Relaxed point defects in TlIn5Mg3Te12 (I-4)

Each is one defect in a periodic cell, named by the atoms that it adds and removes. Nearby atoms may have rearranged, and its site needn't be the most stable one. Unless it was free, the lattice is the bulk crystal's, which may come from another functional.

One interstitial Ag atom (AgIn15Mg9Te36Tl3), relaxed in r2SCAN+rVV10 with the lattice free:
64
Lattice="6.3067 -6.293 -0.001 6.27 12.5492 0.0002 9.4584 -9.4383 18.9301" pbc="T T T"
Ag 3.148 -3.109 0.075
Tl 12.537 6.247 0.204
Te 8.048 -4.494 1.515
Te 10.746 4.414 1.47
Te 4.766 -1.458 1.56
Te 8.067 1.775 1.557
Te 4.437 4.436 1.598
Te 7.825 7.781 1.6
In 6.271 -3.122 3.213
Mg 3.115 0.031 3.224
Mg 9.387 -0.015 3.221
In 6.278 3.086 3.226
In 12.502 3.092 3.229
Mg 9.411 6.162 3.236
Te 13.965 4.821 4.876
Te 11.108 7.677 4.873
Te 7.69 -1.441 4.952
Te 4.83 1.401 4.956
Te 11.12 1.376 4.952
Te 7.671 4.822 4.955
In 9.418 -3.164 6.34
In 9.391 3.098 6.348
In 15.684 3.094 6.299
Te 11.115 -7.76 7.764
Te 7.693 -4.884 7.755
Te 11.132 -1.455 7.769
Te 7.68 1.39 7.778
Te 13.99 1.403 7.773
Te 11.11 4.818 7.767
Mg 6.256 -3.179 9.448
In 9.402 -6.314 9.452
Mg 12.557 -3.176 9.452
In 9.408 -0.037 9.455
In 15.707 -0.038 9.46
Mg 12.55 3.115 9.462
Te 10.84 -4.601 11.142
Te 7.973 -1.754 11.14
Te 14.269 -1.752 11.149
Te 10.847 1.667 11.15
Te 17.139 1.66 11.174
Te 14.238 4.548 11.178
In 12.581 -6.306 12.542
In 12.524 -0.075 12.58
In 18.854 -0.029 12.63
Te 10.833 -8.039 13.905
Te 14.337 -4.573 13.904
Te 10.802 -1.798 14.009
Te 17.13 -1.758 14.046
Te 14.245 1.661 13.972
Te 14.301 -10.862 14.081
In 12.595 -3.232 15.641
In 12.571 -9.328 15.682
Mg 9.545 -6.295 15.672
Mg 15.682 -6.304 15.659
In 18.817 -3.269 15.703
Mg 15.601 -0.082 15.692
Te 20.409 -1.566 17.298
Te 17.284 1.496 17.294
Te 13.781 -7.473 17.389
Te 11.418 -5.106 17.379
Te 17.49 -5.037 17.409
Te 13.827 -1.411 17.391
Tl 15.921 -9.277 18.479
Tl 15.543 -3.325 18.784
